Relaxed structures: R-3m B6P(10-11) on P42/mnm MgH2(100)

1 cell of B6P(10-11) on 2 of MgH2(100), with [1-10-1] along [01-1]; the film is strained by +3.9% and +0.1% in the plane and −0.6% along its normal. The learned potential PET-MAD placed the film on the substrate, for up to three pairs of terminations. DFT then relaxed up to 6 Å on each side of the interface, with the rest of the substrate held and the rest of the film rigid, and the same atoms of each slab alone.

The interface (48 B, 36 H, 18 Mg and 8 P atoms), relaxed in r2SCAN+rVV10:
110
Lattice="2.9877 4.4675 0 -2.9877 4.4675 0 0 0 51.84" pbc="T T F"
H -1.498 5.125 6.68
H 1.49 5.125 6.68
Mg -0.002 0.104 7.646
Mg -0.003 4.572 7.646
H -1.496 3.488 8.48
H 1.492 3.488 8.48
H 0.001 1.291 9.108
H 0.001 5.758 9.108
Mg -1.492 2.234 9.919
Mg -1.492 6.702 9.919
H 0.002 3.107 10.789
H 0.002 7.575 10.789
H -1.493 5.345 11.289
H 1.495 5.345 11.289
Mg 0 0 12.139
Mg 0 4.468 12.139
H -1.494 3.596 13.012
H 1.494 3.595 13.012
H 0 1.362 13.501
H 0 5.829 13.501
Mg -1.494 2.234 14.373
Mg 1.494 2.234 14.373
H 0 3.106 15.245
H 0 7.573 15.245
H -1.494 5.34 15.735
H 1.494 5.34 15.735
Mg 0 0 16.607
Mg 0 4.468 16.607
H -1.494 3.596 17.479
H 1.494 3.595 17.479
H 0 1.362 17.969
H 0 5.829 17.969
Mg -1.494 2.234 18.841
Mg 1.494 2.234 18.841
H 0 3.106 19.713
H 0 7.573 19.713
H -1.494 5.34 20.203
H 1.494 5.34 20.203
Mg -0.015 4.453 21.055
Mg 2.977 4.467 21.067
H 1.471 3.59 21.929
H -1.518 3.579 21.95
H -0.048 1.347 22.412
H -0.047 5.803 22.395
Mg 1.475 2.233 23.25
Mg 1.405 6.67 23.299
H -0.033 2.959 24.152
H -0.064 7.485 24.288
H 1.338 5.116 24.552
H -1.608 5.22 24.569
Mg -0.147 4.341 25.437
Mg -0.1 0.57 25.704
H 1.746 3.804 26.521
H -1.133 5.635 26.653
P -1.054 2.555 27.002
B 1.891 3.461 27.686
B -1.086 6.158 27.737
B 0.46 2.59 28.207
B 0.365 7.045 28.153
B 0.939 4.131 29.047
B -0.101 8.601 29.026
B -2.01 5.541 29.119
B -0.139 5.538 29.108
B 0.51 2.603 29.945
B 0.336 7.072 29.917
B 1.92 3.569 30.414
B -1.069 6.204 30.6
P -1.077 2.481 30.988
P 1.92 4.833 31.867
B -1.07 5.591 32.233
B -1.07 3.755 32.433
B -2.451 4.733 32.903
B 0.319 4.716 32.907
B 0.971 1.798 33.72
B -0.129 6.264 33.716
B -2.015 3.21 33.834
B -0.128 3.206 33.835
B -2.46 4.756 34.648
B 0.312 4.742 34.651
B -1.072 5.719 35.12
B -1.073 3.882 35.32
P 1.916 4.637 35.691
P -1.072 6.992 36.57
B -1.07 3.279 36.94
B 1.918 5.91 37.141
B 0.319 2.404 37.614
B 0.536 6.888 37.611
B -2.016 3.954 38.427
B -0.129 3.953 38.423
B -0.128 0.895 38.542
B 0.972 5.366 38.541
B 0.312 2.43 39.358
B 0.528 6.912 39.355
B -1.072 3.407 39.828
B 1.914 6.038 40.028
P -1.071 6.793 40.399
P -1.071 4.681 41.257
B 1.915 5.416 41.67
B 1.916 3.603 41.849
B -2.65 4.561 42.311
B 0.508 4.561 42.313
B -0.123 1.628 43.15
B 0.915 3.025 43.216
B 0.966 6.095 43.153
B -0.07 7.492 43.216
B -2.573 4.572 44.081
B 0.433 4.574 44.08
B 1.918 5.381 44.434
B 1.919 3.74 44.476
P -1.069 4.661 45.281

The strained slab of R-3m B6P(10-11) alone (48 B and 8 P atoms), relaxed in r2SCAN+rVV10:
56
Lattice="2.9877 4.4675 0 -2.9877 4.4675 0 0 0 32" pbc="T T F"
P -1.188 2.278 6.806
B 1.799 3.489 7.596
B -1.188 6.271 7.718
B 0.316 2.564 8.013
B 0.295 7.031 8.013
B 0.79 4.111 8.905
B -0.179 8.579 8.905
B -2.124 5.519 8.985
B -0.253 5.519 8.985
B 0.382 2.582 9.807
B 0.228 7.05 9.805
B 1.8 3.537 10.278
B -1.188 6.199 10.471
P -1.189 2.446 10.864
P 1.8 4.796 11.733
B -1.189 5.561 12.099
B -1.19 3.725 12.299
B -2.571 4.703 12.77
B 0.2 4.686 12.773
B 0.852 1.768 13.586
B -0.248 6.234 13.582
B -0.247 3.176 13.701
B 0.853 7.647 13.7
B -2.579 4.726 14.514
B 0.192 4.712 14.517
B -1.191 5.689 14.987
B -1.193 3.852 15.187
P 1.797 4.607 15.558
P -1.192 6.962 16.436
B -1.189 3.249 16.806
B 1.798 5.88 17.007
B 0.2 2.374 17.481
B 0.417 6.859 17.477
B -2.136 3.924 18.294
B -0.248 3.923 18.29
B -0.247 0.865 18.409
B 0.853 5.335 18.408
B 0.192 2.4 19.224
B 0.408 6.882 19.222
B -1.191 3.377 19.694
B 1.795 6.008 19.894
P -1.191 6.763 20.265
P -1.19 4.651 21.123
B 1.796 5.386 21.537
B 1.796 3.573 21.715
B -2.769 4.531 22.178
B 0.389 4.531 22.179
B -0.243 1.598 23.016
B 0.847 6.065 23.019
B 0.795 2.995 23.082
B -0.19 7.462 23.083
B -2.692 4.542 23.947
B 0.313 4.544 23.947
B 1.799 3.71 24.343
B 1.798 5.351 24.3
P -1.189 4.631 25.147
